Relaxed structures: Fm-3m Mg2Ge(110) on P42/mnm TiO2(110)

2 cells of Mg2Ge(110) on 3 of TiO2(110), with [001] along [1-10]; the film is strained by +2.3% and −1.1% in the plane and −0.1% along its normal. The learned potential PET-MAD placed the film on the substrate, for up to three pairs of terminations. DFT then relaxed up to 6 Å on each side of the interface, with the rest of the substrate held and the rest of the film rigid, and the same atoms of each slab alone.

The interface (20 Ge, 40 Mg, 72 O and 36 Ti atoms), relaxed in r2SCAN+rVV10:
168
Lattice="0 6.4877 0 -8.8722 0 0 0 0 53.76" pbc="T T F"
O -8.862 6.484 6.709
O -5.905 6.484 6.709
O -2.947 6.484 6.709
Ti -7.375 0.003 7.771
Ti -4.418 0.003 7.771
Ti -1.461 0.003 7.771
O -7.389 2.026 7.837
O -4.431 2.026 7.837
O -1.474 2.026 7.837
O -7.388 4.46 7.843
O -4.43 4.46 7.843
O -1.473 4.46 7.843
Ti -8.869 3.245 8.165
Ti -5.911 3.245 8.165
Ti -2.954 3.245 8.165
O -5.915 0.003 9.248
O -2.957 0.003 9.248
O 0 0.003 9.248
O -5.915 3.242 9.962
O -2.957 3.242 9.962
O 0 3.242 9.962
Ti -8.861 6.487 11.1
Ti -5.903 6.487 11.1
Ti -2.946 6.487 11.1
O -7.394 1.298 11.209
O -4.436 1.298 11.209
O -1.479 1.298 11.209
O -7.394 5.187 11.208
O -4.437 5.187 11.208
O -1.48 5.187 11.208
Ti -7.394 3.243 11.32
Ti -4.437 3.243 11.32
Ti -1.479 3.243 11.32
O -5.915 3.244 12.496
O -2.957 3.244 12.496
O 0 3.244 12.496
O -5.915 0 13.2
O -2.957 0 13.2
O 0 0 13.2
Ti -7.394 0 14.47
Ti -4.436 0 14.47
Ti -1.479 0 14.47
O -7.394 1.974 14.47
O -4.436 1.974 14.47
O -1.479 1.974 14.47
Ti -5.915 3.244 14.47
Ti -2.957 3.244 14.47
Ti 0 3.244 14.47
O -7.394 4.514 14.47
O -4.436 4.514 14.47
O -1.479 4.514 14.47
O -5.915 0 15.74
O -2.957 0 15.74
O 0 0 15.74
O -5.915 3.244 16.444
O -2.957 3.244 16.444
O 0 3.244 16.444
Ti -5.915 0 17.714
Ti -2.957 0 17.714
Ti 0 0 17.714
O -7.394 1.27 17.714
O -4.436 1.27 17.714
O -1.479 1.27 17.714
Ti -7.394 3.244 17.714
Ti -4.436 3.244 17.714
Ti -1.479 3.244 17.714
O -7.394 5.218 17.714
O -4.436 5.218 17.714
O -1.479 5.218 17.714
O -5.915 3.244 18.984
O -2.957 3.244 18.984
O 0 3.244 18.984
O -5.915 0 19.688
O -2.957 0 19.688
O 0 0 19.688
Ti -1.478 0.002 20.803
Ti -5.911 3.243 20.907
Ti -4.509 0.004 20.999
O -7.394 1.973 20.969
O -4.435 1.973 20.969
O -1.478 1.965 20.982
Ti -8.869 3.241 20.975
Ti -2.952 3.249 20.978
O -7.394 4.515 20.969
O -4.435 4.515 20.969
O -1.478 4.523 20.982
Ti -7.321 6.484 21.001
O -8.849 0 22.235
O -2.98 0 22.234
O -5.914 0 22.253
O -5.915 3.244 22.93
O -8.858 3.244 22.968
O -2.968 3.244 22.968
Ti -2.925 0 24.039
Ti -0.03 0 24.041
O -1.478 1.289 24.175
Ti -7.351 3.244 24.208
Ti -4.485 3.244 24.213
O -1.478 5.199 24.175
Ti -1.481 3.244 24.268
O -7.482 1.257 24.525
O -4.345 1.257 24.524
O -7.482 5.231 24.525
O -4.345 5.231 24.525
Ti -5.913 0 24.734
O -5.914 3.244 25.448
O -8.831 3.244 25.57
O -2.994 3.244 25.571
Mg -8.162 1.663 26.676
Mg -3.655 1.661 26.678
Mg -8.162 4.825 26.676
Mg -3.656 4.827 26.678
Ge -1.472 0 26.942
Ge -5.91 0 27.163
Mg -1.47 1.626 29.074
Ge -8.123 3.244 29.088
Ge -3.69 3.244 29.089
Mg -1.47 4.861 29.074
Mg -5.907 1.675 29.174
Mg -5.907 4.812 29.174
Mg -8.134 1.626 31.347
Mg -3.678 1.626 31.347
Mg -8.134 4.861 31.347
Mg -3.678 4.861 31.347
Ge -5.906 0 31.403
Ge -1.47 0 31.382
Mg -5.906 1.622 33.615
Mg -1.47 1.622 33.615
Ge -8.124 3.243 33.615
Ge -3.688 3.243 33.615
Mg -5.906 4.865 33.615
Mg -1.47 4.865 33.615
Ge -5.906 0 35.856
Ge -1.47 0 35.856
Mg -8.124 1.622 35.856
Mg -3.688 1.622 35.856
Mg -8.124 4.865 35.856
Mg -3.688 4.865 35.856
Mg -5.906 1.622 38.096
Mg -1.47 1.622 38.096
Ge -8.124 3.243 38.096
Ge -3.688 3.243 38.096
Mg -5.906 4.865 38.096
Mg -1.47 4.865 38.096
Ge -5.906 0 40.337
Ge -1.47 0 40.337
Mg -8.124 1.622 40.337
Mg -3.688 1.622 40.337
Mg -8.124 4.865 40.337
Mg -3.688 4.865 40.337
Mg -5.906 1.622 42.578
Mg -1.47 1.622 42.578
Ge -8.124 3.243 42.578
Ge -3.688 3.243 42.578
Mg -5.906 4.865 42.578
Mg -1.47 4.865 42.578
Mg -8.124 1.647 44.834
Mg -3.688 1.647 44.834
Mg -8.123 4.84 44.835
Mg -3.687 4.84 44.835
Ge -5.906 0 44.88
Ge -1.47 0 44.88
Mg -5.905 1.768 46.985
Mg -1.469 1.768 46.985
Mg -5.905 4.716 46.982
Mg -1.469 4.716 46.982
Ge -8.123 3.244 47.06
Ge -3.687 3.244 47.06

The strained slab of Fm-3m Mg2Ge(110) alone (20 Ge and 40 Mg atoms), relaxed in r2SCAN+rVV10:
60
Lattice="0 6.4877 0 -8.8722 0 0 0 0 33.6" pbc="T T F"
Ge -5.902 6.484 6.683
Ge -1.466 6.484 6.683
Mg -8.12 1.474 6.793
Mg -3.684 1.474 6.793
Mg -8.12 5.006 6.793
Mg -3.684 5.006 6.793
Mg -5.902 1.588 8.942
Mg -1.466 1.588 8.942
Ge -8.12 3.24 8.894
Ge -3.684 3.24 8.894
Mg -5.902 4.892 8.942
Mg -1.466 4.892 8.942
Mg -8.121 1.609 11.185
Mg -3.685 1.609 11.185
Mg -8.121 4.872 11.185
Mg -3.685 4.872 11.185
Ge -5.903 6.484 11.22
Ge -1.467 6.484 11.22
Mg -5.904 1.619 13.43
Mg -1.468 1.619 13.43
Ge -8.122 3.241 13.43
Ge -3.686 3.241 13.43
Mg -5.904 4.863 13.43
Mg -1.468 4.863 13.43
Mg -8.122 1.619 15.67
Mg -3.686 1.619 15.67
Mg -8.122 4.863 15.67
Mg -3.686 4.863 15.67
Ge -5.904 6.485 15.67
Ge -1.468 6.485 15.67
Mg -5.904 1.619 17.911
Mg -1.468 1.619 17.911
Ge -8.122 3.241 17.911
Ge -3.686 3.241 17.911
Mg -5.904 4.863 17.911
Mg -1.468 4.863 17.911
Mg -8.122 1.619 20.151
Mg -3.686 1.619 20.151
Mg -8.122 4.863 20.151
Mg -3.686 4.863 20.151
Ge -5.904 6.485 20.151
Ge -1.468 6.485 20.151
Mg -5.904 1.619 22.392
Mg -1.468 1.619 22.392
Ge -8.122 3.241 22.392
Ge -3.686 3.241 22.392
Mg -5.904 4.863 22.392
Mg -1.468 4.863 22.392
Mg -8.122 1.645 24.648
Mg -3.686 1.645 24.648
Mg -8.121 4.837 24.649
Mg -3.685 4.837 24.649
Ge -5.904 6.485 24.695
Ge -1.468 6.485 24.695
Mg -5.903 1.765 26.8
Mg -1.467 1.765 26.8
Mg -5.903 4.714 26.797
Mg -1.467 4.714 26.797
Ge -8.121 3.242 26.875
Ge -3.685 3.242 26.875
